Relaxed surfaces of Sr3Ga2O6 (R-3)

Miller indices refer to the conventional cell with roughly a = 11.3 Å, c = 14.2 Å. A slab's termination, or an adsorbate's site, needn't be the most stable one. Unless it was free, the lattice is the bulk crystal's, which may come from another functional.

A (01-12) slab (12 Ga, 36 O and 18 Sr atoms), relaxed in r2SCAN with the first 24 atoms held:
66
Lattice="8.1169 0 0 0 11.4504 0 0 0 27.7998" pbc="T T F"
O 6.129 4.365 11.763
O 6.583 7.407 12.087
O 1.585 9.61 12.364
O 6.405 10.148 12.442
O 1.757 1.963 12.486
O 5.931 1.745 12.667
O 0.384 5.403 13.454
O 3.642 5.847 13.464
Ga 5.985 0.112 13.554
Sr 6.084 5.725 13.82
Sr 3.998 2.863 13.9
Sr 8.056 2.863 13.9
Sr 3.998 8.588 13.9
Sr 8.056 8.588 13.9
Sr 1.911 0 13.98
Ga 2.011 5.613 14.245
O 7.611 0.322 14.346
O 4.354 11.329 14.336
O 2.065 3.98 15.132
O 6.238 3.763 15.313
O 1.591 7.028 15.358
O 6.41 7.566 15.436
O 1.413 9.769 15.713
O 1.867 1.36 16.036
O 3.675 0.109 7.614
O 0.29 0.17 7.686
Sr 6.067 10.849 8.007
Ga 2.003 11.216 8.335
Sr 0.052 2.432 8.44
Sr 3.924 2.23 8.533
O 1.925 1.325 9.535
O 6.113 1.898 9.492
O 1.839 9.852 9.509
O 6.577 9.528 9.702
O 1.06 3.879 9.967
O 1.968 6.994 10.587
O 3.846 3.237 10.748
Ga 2.061 2.662 10.879
Ga 2.341 8.736 10.872
Sr 0.131 10.993 10.896
Ga 5.661 2.734 11.132
Sr 0.032 5.788 11.08
Sr 3.992 5.9 11.109
Ga 5.886 8.86 11.219
O 4.104 8.486 11.45
Ga 2.073 8.324 16.575
Sr 8.028 0.069 16.723
O 4.022 2.688 16.719
Ga 2.246 3.029 16.7
Sr 7.901 5.427 16.666
O 3.915 8.78 16.732
Sr 4.277 0.233 16.762
Ga 5.766 8.407 16.865
Ga 5.773 3.081 17.007
O 6.272 1.388 17.359
O 6.459 9.822 17.777
O 1.363 4.021 17.919
O 6.3 4.372 18.194
O 5.926 7.209 18.287
O 1.656 7.751 18.325
Sr 3.887 8.041 19.168
Sr 7.71 8.355 19.333
Ga 5.907 5.639 19.422
Sr 1.727 5.27 19.727
O 4.172 5.917 20.06
O 7.548 6.139 20.191
